Relaxed point defects in Y5Zr3N8 (R-3m)

Each is one defect in a periodic cell, named by the atoms that it adds and removes. Nearby atoms may have rearranged, and its site needn't be the most stable one. Unless it was free, the lattice is the bulk crystal's, which may come from another functional.

One interstitial Si atom (N32SiY20Zr12), relaxed in r2SCAN with the lattice free:
65
Lattice="6.7975 3.9 -5.5683 0 7.8331 5.5916 6.7975 -3.9 5.5683" pbc="T T T"
Y 6.803 2.113 -2.72
N 5.13 6.848 -1.388
N 8.475 6.848 -1.388
N 1.74 1.046 -1.329
N 5.009 1.042 -1.271
N 8.596 1.042 -1.271
N 11.865 1.046 -1.329
N 3.36 3.872 -1.344
N 10.245 3.872 -1.344
N 6.803 3.95 -1.293
Zr 6.803 5.816 -0.154
Zr 3.387 0.045 0.014
Y 6.803 0.027 -0.012
Zr 10.218 0.045 0.014
Zr 5.051 2.949 0.02
Zr 8.554 2.949 0.02
N 4.915 4.676 1.235
N 8.691 4.676 1.235
N 3.394 1.965 1.273
N 6.803 2.047 1.311
N 10.211 1.965 1.273
Si 6.803 7.869 1.367
N 6.803 6.223 1.893
Y 1.728 1.009 2.738
Y 11.877 1.009 2.738
Y 6.803 4.086 2.714
Y 3.414 -1.923 2.766
Y 6.803 -1.919 2.778
Y 10.191 -1.923 2.766
Y 5.12 1.022 2.776
Y 8.486 1.022 2.776
Y 3.38 3.907 2.769
Y 10.225 3.907 2.769
Y 4.94 6.874 2.887
Y 8.665 6.874 2.887
N 5.175 3 4.242
N 8.43 3 4.242
N 6.803 0.042 4.255
N 3.413 5.891 4.287
N 10.192 5.891 4.287
N 6.803 5.798 4.501
Zr 5.134 -0.945 5.536
Zr 8.471 -0.945 5.536
Zr 6.803 1.997 5.544
Zr 1.78 5.016 5.506
Zr 11.825 5.016 5.506
Y 6.803 -3.884 5.55
Y 3.416 1.979 5.558
Y 10.189 1.979 5.558
Zr 5.128 4.905 5.591
Zr 8.477 4.905 5.591
N 6.803 -1.854 6.846
N 5.181 0.983 6.845
N 8.424 0.983 6.845
N 6.803 3.933 6.867
N 3.5 4.002 6.886
N 10.105 4.002 6.886
N 1.799 6.914 6.886
N 5.057 6.875 6.914
N 8.548 6.875 6.914
N 11.806 6.914 6.886
Y 6.803 0.044 8.333
Y 5.143 2.977 8.344
Y 8.462 2.977 8.344
N 6.803 1.979 9.756
